Relaxed structures from a DFT study of Ti(N(CH3)2)CpN adsorbed on N/Ti-terminated TiN(100)

They can include metastable forms and reference structures, such as a clean host or a free molecule. Learned potentials proposed many of the starting structures, and made any amorphous part.

A slab (C7H11N62Ti61), relaxed in rev-vdW-DF2 with the first 60 atoms held:
141
Lattice="12.3329 0 0 -5.8037 10.882 0 0 0 25" pbc="T T F"
N 0.01 0 6
Ti 7.627 0.363 6
N 2.912 0.726 6
Ti 10.529 1.088 6
N 5.814 1.451 6
Ti 1.098 1.814 6
N 8.716 2.176 6
Ti 4 2.539 6
N -0.715 2.902 6
Ti 6.902 3.265 6
N 2.186 3.627 6
Ti 9.804 3.99 6
N 5.088 4.353 6
Ti 0.373 4.715 6
N 7.99 5.078 6
Ti 3.275 5.441 6
N -1.441 5.804 6
Ti 6.177 6.167 6
N 1.461 6.529 6
Ti -3.255 6.892 6
N 4.363 7.255 6
Ti -0.353 7.617 6
N 7.265 7.98 6
Ti 2.549 8.343 6
N -2.166 8.706 6
Ti 5.451 9.068 6
N 0.736 9.431 6
Ti -3.98 9.794 6
N 3.637 10.156 6
Ti -1.078 10.519 6
Ti 0.01 0 8.115
N 7.627 0.363 8.115
Ti 2.912 0.726 8.115
N 10.529 1.088 8.115
Ti 5.814 1.451 8.115
N 1.098 1.814 8.115
Ti 8.716 2.176 8.115
N 4 2.539 8.115
Ti -0.715 2.902 8.115
N 6.902 3.265 8.115
Ti 2.186 3.627 8.115
N 9.804 3.99 8.115
Ti 5.088 4.353 8.115
N 0.373 4.715 8.115
Ti 7.99 5.078 8.115
N 3.275 5.441 8.115
Ti -1.441 5.804 8.115
N 6.177 6.167 8.115
Ti 1.461 6.529 8.115
N -3.255 6.892 8.115
Ti 4.363 7.255 8.115
N -0.353 7.617 8.115
Ti 7.265 7.98 8.115
N 2.549 8.343 8.115
Ti -2.166 8.706 8.115
N 5.451 9.068 8.115
Ti 0.736 9.431 8.115
N -3.98 9.794 8.115
Ti 3.637 10.156 8.115
N -1.078 10.519 8.115
Ti 7.629 0.359 10.215
N 2.914 0.726 10.247
Ti 10.537 1.093 10.221
N 5.808 1.455 10.245
N 8.714 2.177 10.238
Ti 3.956 2.536 10.232
Ti 6.902 3.267 10.218
Ti 9.806 3.99 10.227
N 5.086 4.349 10.244
Ti 0.396 4.69 10.226
N 7.988 5.08 10.243
Ti 3.258 5.416 10.216
N -1.437 5.803 10.248
Ti 6.176 6.171 10.214
N 1.459 6.529 10.244
Ti -3.26 6.894 10.219
N 4.361 7.248 10.247
Ti -0.353 7.619 10.217
N 7.266 7.987 10.242
Ti 2.555 8.34 10.212
N -2.168 8.707 10.241
Ti 5.456 9.077 10.233
N 0.731 9.433 10.242
Ti -3.973 9.819 10.235
N 3.639 10.156 10.237
Ti -1.1 10.533 10.232
N 0.016 0.01 10.254
Ti 1.123 1.821 10.332
N -0.708 2.9 10.259
N 2.183 3.624 10.276
Ti 5.838 1.453 12.233
Ti 8.701 2.171 12.227
Ti 5.105 4.357 12.229
Ti 7.991 5.075 12.238
Ti -1.448 5.821 12.234
Ti 1.454 6.547 12.234
Ti 4.368 7.269 12.235
Ti 7.273 7.962 12.233
Ti -2.163 8.691 12.236
Ti 0.732 9.431 12.232
Ti 3.611 10.156 12.226
N 10.509 1.081 12.349
N 4.035 2.55 12.319
Ti -0.765 2.929 12.275
N 0.356 4.746 12.344
Ti 6.494 10.823 12.262
N 7.626 0.361 12.392
Ti 2.96 0.693 12.373
N 6.901 3.266 12.39
N 9.802 3.99 12.404
N 3.291 5.472 12.352
N 6.178 6.167 12.385
N -3.258 6.891 12.394
N -0.354 7.618 12.39
N 2.548 8.343 12.384
N 5.442 9.063 12.408
N -3.986 9.776 12.363
N -1.054 10.505 12.362
N 1.088 1.797 12.512
Ti 2.218 3.703 12.622
N 2.145 3.469 14.45
Ti 1.362 1.884 14.546
N 3.07 0.668 14.62
H 10.638 2.617 14.639
H 5.318 10.819 14.743
H 4.346 2.347 14.819
H -1.887 9.607 14.819
H -3.681 9.659 14.838
H 5.186 0.741 14.876
C 4.274 1.312 15.167
C -0.924 2.123 15.233
C -2.776 10.189 15.159
C 11.646 0.709 15.305
C -0.116 2.752 16.214
C 0.277 0.49 16.313
H 4.25 1.32 16.275
H -2.737 10.193 16.266
H -0.049 3.821 16.394
H -5.127 10.406 16.61
C 0.644 1.747 16.863
H 1.39 1.914 17.637

A slab (C7H11N62Ti61), relaxed in rev-vdW-DF2 with the first 60 atoms held:
141
Lattice="12.3329 0 0 -5.8037 10.882 0 0 0 25" pbc="T T F"
N 0.01 0 6
Ti 7.627 0.363 6
N 2.912 0.726 6
Ti 10.529 1.088 6
N 5.814 1.451 6
Ti 1.098 1.814 6
N 8.716 2.176 6
Ti 4 2.539 6
N -0.715 2.902 6
Ti 6.902 3.265 6
N 2.186 3.627 6
Ti 9.804 3.99 6
N 5.088 4.353 6
Ti 0.373 4.715 6
N 7.99 5.078 6
Ti 3.275 5.441 6
N -1.441 5.804 6
Ti 6.177 6.167 6
N 1.461 6.529 6
Ti -3.255 6.892 6
N 4.363 7.255 6
Ti -0.353 7.617 6
N 7.265 7.98 6
Ti 2.549 8.343 6
N -2.166 8.706 6
Ti 5.451 9.068 6
N 0.736 9.431 6
Ti -3.98 9.794 6
N 3.637 10.156 6
Ti -1.078 10.519 6
Ti 0.01 0 8.115
N 7.627 0.363 8.115
Ti 2.912 0.726 8.115
N 10.529 1.088 8.115
Ti 5.814 1.451 8.115
N 1.098 1.814 8.115
Ti 8.716 2.176 8.115
N 4 2.539 8.115
Ti -0.715 2.902 8.115
N 6.902 3.265 8.115
Ti 2.186 3.627 8.115
N 9.804 3.99 8.115
Ti 5.088 4.353 8.115
N 0.373 4.715 8.115
Ti 7.99 5.078 8.115
N 3.275 5.441 8.115
Ti -1.441 5.804 8.115
N 6.177 6.167 8.115
Ti 1.461 6.529 8.115
N -3.255 6.892 8.115
Ti 4.363 7.255 8.115
N -0.353 7.617 8.115
Ti 7.265 7.98 8.115
N 2.549 8.343 8.115
Ti -2.166 8.706 8.115
N 5.451 9.068 8.115
Ti 0.736 9.431 8.115
N -3.98 9.794 8.115
Ti 3.637 10.156 8.115
N -1.078 10.519 8.115
Ti 7.615 0.369 10.223
N 2.907 0.723 10.246
Ti 10.532 1.089 10.22
N 5.811 1.453 10.24
Ti 1.097 1.811 10.215
N 8.714 2.176 10.242
Ti 4.012 2.547 10.226
N -0.714 2.899 10.241
Ti 6.886 3.27 10.218
N 2.191 3.631 10.245
Ti 9.807 3.987 10.219
Ti 0.371 4.71 10.214
Ti 3.304 5.457 10.229
N -1.443 5.808 10.24
N 1.462 6.528 10.246
Ti -3.276 6.905 10.224
Ti -0.354 7.624 10.216
N 7.263 7.975 10.249
Ti 2.573 8.328 10.216
N -2.166 8.711 10.241
Ti 5.458 9.027 10.235
N 0.741 9.43 10.248
Ti -3.995 9.767 10.238
N 3.638 10.156 10.248
Ti -1.078 10.531 10.226
N -5.797 10.873 10.247
N 5.092 4.362 10.262
N 7.986 5.08 10.253
N 4.363 7.251 10.279
Ti 6.162 6.187 10.355
Ti 0.007 0.024 12.238
Ti 2.912 0.721 12.234
Ti 8.711 2.162 12.242
Ti -0.723 2.904 12.237
Ti 2.161 3.619 12.23
Ti 8.064 5.021 12.246
Ti -1.425 5.811 12.228
Ti 1.442 6.521 12.235
Ti -2.146 8.709 12.236
Ti 0.73 9.438 12.237
Ti 3.633 10.174 12.233
Ti 5.825 1.456 12.261
N 6.923 3.265 12.317
Ti 5.066 4.27 12.316
N 3.24 5.415 12.335
N 5.441 9.098 12.331
N 7.627 0.365 12.394
N 10.53 1.085 12.391
N 1.093 1.813 12.387
N 3.977 2.528 12.362
N 9.815 3.985 12.393
N 0.372 4.713 12.386
N -3.232 6.884 12.357
N -0.353 7.62 12.392
Ti 7.312 8.027 12.372
N 2.52 8.358 12.367
N -3.967 9.814 12.385
N -1.079 10.522 12.394
N 6.193 6.156 12.47
Ti 4.281 7.286 12.59
Ti 6.098 6.346 14.443
N 4.524 7.105 14.441
H 5.297 1.742 14.611
N 7.326 7.985 14.645
H 5.781 9.412 14.838
H -3.3 6.744 14.923
C 5.801 2.643 14.98
H -2.958 8.496 14.989
H -4.88 10.079 15.017
H 4.07 4.048 15.223
C 6.785 9.217 15.233
H 7.889 1.938 15.341
C 5.144 3.866 15.263
C -3.702 7.711 15.257
C 7.138 2.724 15.432
C 7.326 3.976 16.034
C 6.092 4.692 15.976
H 6.71 9.135 16.335
H -3.771 7.707 16.362
H 8.239 4.324 16.516
H 5.794 5.484 16.678
